Relaxed structures: P-6m2 TaN(10-10) on P63/mmc CuScO2(10-10)

9 cells of TaN(10-10) on 2 of CuScO2(10-10), with [1-21-6] along [1-210]; the film is strained by +0.5% and −4.3% in the plane and +0.9% along its normal. The learned potential PET-MAD placed the film on the substrate, for up to three pairs of terminations. DFT then relaxed up to 6 Å on each side of the interface, with the rest of the substrate held and the rest of the film rigid, and the same atoms of each slab alone.

The interface (28 Cu, 45 N, 56 O, 28 Sc and 45 Ta atoms), relaxed in r2SCAN+rVV10:
202
Lattice="-6.4243 0 0 -3.2121 -11.3781 0 0 0 44.8" pbc="T T F"
O -8.03 -10.354 6.923
O -4.818 -10.354 6.923
O -8.039 -6.723 6.932
O -4.827 -6.723 6.932
Cu -8.031 -8.539 6.964
Cu -4.819 -8.539 6.964
Sc -6.425 -11.173 7.797
Sc -3.213 -11.173 7.797
Sc -6.433 -5.898 7.799
Sc -3.221 -5.898 7.799
O -4.818 -4.671 8.653
O -1.606 -4.671 8.653
O -4.815 -1.02 8.654
O -1.603 -1.02 8.654
Cu -4.816 -2.846 8.795
Cu -1.604 -2.846 8.795
O -6.423 -10.36 9.659
O -3.211 -10.36 9.659
Cu -6.425 -8.534 9.662
Cu -3.212 -8.534 9.662
O -6.427 -6.707 9.662
O -3.215 -6.707 9.662
Sc -4.821 -5.634 10.533
Sc -1.608 -5.634 10.533
Sc -4.818 -0.054 10.531
Sc -1.606 -0.054 10.531
Cu -6.424 -2.844 11.438
Cu -3.212 -2.844 11.438
O -6.426 -4.66 11.468
O -3.213 -4.66 11.468
O -6.423 -1.028 11.468
O -3.211 -1.028 11.468
O -8.03 -10.358 12.37
O -4.818 -10.358 12.37
Cu -8.03 -8.534 12.37
Cu -4.818 -8.534 12.37
O -8.03 -6.709 12.37
O -4.818 -6.709 12.37
Sc -6.424 -5.689 13.297
Sc -3.212 -5.689 13.297
Sc -3.212 0 13.297
Sc 0 0 13.297
O -4.818 -4.669 14.224
O -1.606 -4.669 14.224
Cu -4.818 -2.845 14.224
Cu -1.606 -2.845 14.224
O -4.818 -1.02 14.224
O -1.606 -1.02 14.224
O -6.424 -10.358 15.152
O -3.212 -10.358 15.152
Cu -6.424 -8.534 15.152
Cu -3.212 -8.534 15.152
O -6.424 -6.709 15.152
O -3.212 -6.709 15.152
Sc -4.818 -5.689 16.079
Sc -1.606 -5.689 16.079
Sc -4.818 0 16.079
Sc -1.606 0 16.079
O -6.424 -4.669 17.006
O -3.212 -4.669 17.006
Cu -6.424 -2.845 17.006
Cu -3.212 -2.845 17.006
O -6.424 -1.02 17.006
O -3.212 -1.02 17.006
O -8.03 -10.358 17.933
O -4.818 -10.358 17.933
Cu -8.03 -8.534 17.933
Cu -4.818 -8.534 17.933
O -8.03 -6.709 17.933
O -4.818 -6.709 17.933
Sc -6.424 -5.689 18.861
Sc -3.212 -5.689 18.861
Sc -3.212 0 18.861
Sc 0 0 18.861
O -4.818 -4.669 19.788
O -1.606 -4.669 19.788
Cu -4.818 -2.845 19.788
Cu -1.606 -2.845 19.788
O -4.818 -1.02 19.788
O -1.606 -1.02 19.788
O -6.491 -10.357 20.696
O -3.236 -10.345 20.698
Cu -6.457 -8.54 20.719
Cu -3.179 -8.528 20.719
O -6.4 -6.723 20.697
O -3.145 -6.71 20.696
Sc -8.098 -11.375 21.627
Sc -4.87 -11.323 21.635
Sc -7.961 -5.692 21.627
Sc -4.766 -5.745 21.634
O -6.324 -4.691 22.522
O -3.154 -4.665 22.533
O -6.523 -0.998 22.524
O -3.271 -1.025 22.535
Cu -6.422 -2.844 22.574
Cu -3.213 -2.845 22.61
Cu -4.818 -8.533 23.338
O -4.936 -10.331 23.437
Cu -8.028 -8.533 23.41
O -4.7 -6.735 23.438
O -8.073 -10.338 23.535
O -7.985 -6.729 23.535
Sc -3.304 -11.303 24.408
Sc -6.332 -5.759 24.408
Sc -3.012 -5.492 24.388
Sc -3.412 -0.198 24.39
O -1.305 -4.387 24.835
O -5.122 -1.3 24.842
Cu -4.874 -3.098 24.965
Cu -1.548 -2.588 24.966
O -4.699 -4.942 25.277
O -1.722 -0.744 25.278
N -9.42 -11.001 26.848
N -6.636 -6.058 26.849
N -5.555 -9.779 26.918
N -4.075 -7.281 26.918
N -8.027 -8.53 26.953
N -2.689 -4.763 27.013
N -3.73 -0.919 27.012
N -5.181 -3.399 27.06
N -1.238 -2.284 27.06
Ta -4.636 -5.369 27.5
Ta -1.783 -0.313 27.5
Ta -7.479 -10.4 27.639
Ta -3.566 -9.157 27.596
Ta -6.065 -7.903 27.596
Ta -2.152 -6.66 27.639
Ta -7.152 -4.15 27.603
Ta -5.69 -1.532 27.601
Ta -3.209 -2.841 27.651
N -6.23 -11.054 29.343
N -8.745 -9.793 29.341
N -4.815 -8.53 29.332
N -7.31 -7.267 29.341
N -3.401 -6.006 29.343
N -5.896 -4.746 29.312
N -0.523 -0.936 29.311
N -1.964 -3.482 29.363
N -4.454 -2.2 29.362
Ta -4.279 -10.428 30.19
Ta -6.775 -9.16 30.202
Ta -2.856 -7.9 30.202
Ta -5.351 -6.632 30.19
Ta -7.851 -5.373 30.206
Ta -3.929 -4.114 30.202
Ta -6.421 -2.841 30.201
Ta -2.49 -1.568 30.202
Ta -4.992 -0.309 30.205
N -9.455 -11.058 31.91
N -5.529 -9.794 31.91
N -8.027 -8.529 31.91
N -4.101 -7.265 31.91
N -6.599 -6.001 31.91
N -2.674 -4.737 31.91
N -5.172 -3.472 31.91
N -1.246 -2.208 31.91
N -3.744 -0.944 31.91
Ta -7.493 -10.428 32.773
Ta -3.567 -9.163 32.773
Ta -6.065 -7.899 32.773
Ta -2.139 -6.635 32.773
Ta -4.638 -5.371 32.773
Ta -7.136 -4.106 32.773
Ta -3.21 -2.842 32.773
Ta -5.708 -1.578 32.773
Ta -1.782 -0.314 32.773
N -6.244 -11.06 34.464
N -8.743 -9.796 34.464
N -4.817 -8.532 34.464
N -7.315 -7.267 34.464
N -3.389 -6.003 34.464
N -5.887 -4.739 34.464
N -1.961 -3.475 34.464
N -4.46 -2.21 34.464
N -0.534 -0.946 34.464
Ta -4.277 -10.428 35.326
Ta -6.775 -9.164 35.326
Ta -2.849 -7.899 35.326
Ta -5.348 -6.635 35.326
Ta -7.846 -5.371 35.326
Ta -3.92 -4.107 35.326
Ta -6.418 -2.842 35.326
Ta -2.492 -1.578 35.326
Ta -4.991 -0.314 35.326
N -9.45 -11.057 37.013
N -5.524 -9.793 37.013
N -8.023 -8.528 37.013
N -4.097 -7.264 37.013
N -6.595 -6 37.013
N -2.669 -4.736 37.013
N -5.168 -3.472 37.013
N -1.242 -2.207 37.013
N -3.74 -0.943 37.013
Ta -7.488 -10.425 37.887
Ta -3.562 -9.161 37.887
Ta -6.061 -7.896 37.887
Ta -2.135 -6.632 37.887
Ta -4.633 -5.368 37.887
Ta -7.131 -4.104 37.887
Ta -3.205 -2.839 37.887
Ta -5.704 -1.575 37.887
Ta -1.778 -0.311 37.887

The strained slab of P-6m2 TaN(10-10) alone (45 N and 45 Ta atoms), relaxed in r2SCAN+rVV10:
90
Lattice="-6.4243 0 0 -3.2121 -11.3781 0 0 0 24" pbc="T T F"
N -9.456 -11.056 6.53
N -5.53 -9.792 6.53
N -8.028 -8.528 6.53
N -4.102 -7.264 6.53
N -6.601 -5.999 6.53
N -2.675 -4.735 6.53
N -5.173 -3.471 6.53
N -1.247 -2.207 6.53
N -3.745 -0.942 6.53
Ta -7.493 -10.424 7.157
Ta -3.567 -9.16 7.157
Ta -6.065 -7.896 7.157
Ta -2.139 -6.631 7.157
Ta -4.638 -5.367 7.157
Ta -7.136 -4.103 7.157
Ta -3.21 -2.839 7.157
Ta -5.708 -1.575 7.157
Ta -1.782 -0.31 7.157
N -6.244 -11.056 8.912
N -8.742 -9.792 8.912
N -4.816 -8.528 8.912
N -7.315 -7.263 8.912
N -3.389 -5.999 8.912
N -5.887 -4.735 8.912
N -1.961 -3.471 8.912
N -4.459 -2.207 8.912
N -0.533 -0.942 8.912
Ta -4.281 -10.424 9.772
Ta -6.779 -9.16 9.772
Ta -2.853 -7.896 9.772
Ta -5.352 -6.631 9.772
Ta -7.85 -5.367 9.772
Ta -3.924 -4.103 9.772
Ta -6.422 -2.839 9.772
Ta -2.496 -1.574 9.772
Ta -4.995 -0.31 9.772
N -9.456 -11.055 11.484
N -5.53 -9.791 11.484
N -8.028 -8.527 11.484
N -4.102 -7.262 11.484
N -6.6 -5.998 11.484
N -2.675 -4.734 11.484
N -5.173 -3.47 11.484
N -1.247 -2.205 11.484
N -3.745 -0.941 11.484
Ta -7.494 -10.425 12.346
Ta -3.568 -9.161 12.346
Ta -6.066 -7.896 12.346
Ta -2.14 -6.632 12.346
Ta -4.638 -5.368 12.346
Ta -7.137 -4.104 12.346
Ta -3.211 -2.839 12.346
Ta -5.709 -1.575 12.346
Ta -1.783 -0.311 12.346
N -6.245 -11.057 14.038
N -8.744 -9.793 14.038
N -4.818 -8.529 14.038
N -7.316 -7.264 14.038
N -3.39 -6 14.038
N -5.888 -4.736 14.038
N -1.962 -3.472 14.038
N -4.461 -2.208 14.038
N -0.535 -0.943 14.038
Ta -4.278 -10.425 14.899
Ta -6.776 -9.161 14.899
Ta -2.85 -7.897 14.899
Ta -5.348 -6.632 14.899
Ta -7.847 -5.368 14.899
Ta -3.921 -4.104 14.899
Ta -6.419 -2.84 14.899
Ta -2.493 -1.575 14.899
Ta -4.992 -0.311 14.899
N -9.451 -11.054 16.586
N -5.525 -9.79 16.586
N -8.024 -8.526 16.586
N -4.098 -7.261 16.586
N -6.596 -5.997 16.586
N -2.67 -4.733 16.586
N -5.168 -3.469 16.586
N -1.242 -2.204 16.586
N -3.741 -0.94 16.586
Ta -7.489 -10.422 17.46
Ta -3.563 -9.158 17.46
Ta -6.061 -7.894 17.46
Ta -2.135 -6.629 17.46
Ta -4.634 -5.365 17.46
Ta -7.132 -4.101 17.46
Ta -3.206 -2.837 17.46
Ta -5.705 -1.572 17.46
Ta -1.779 -0.308 17.46
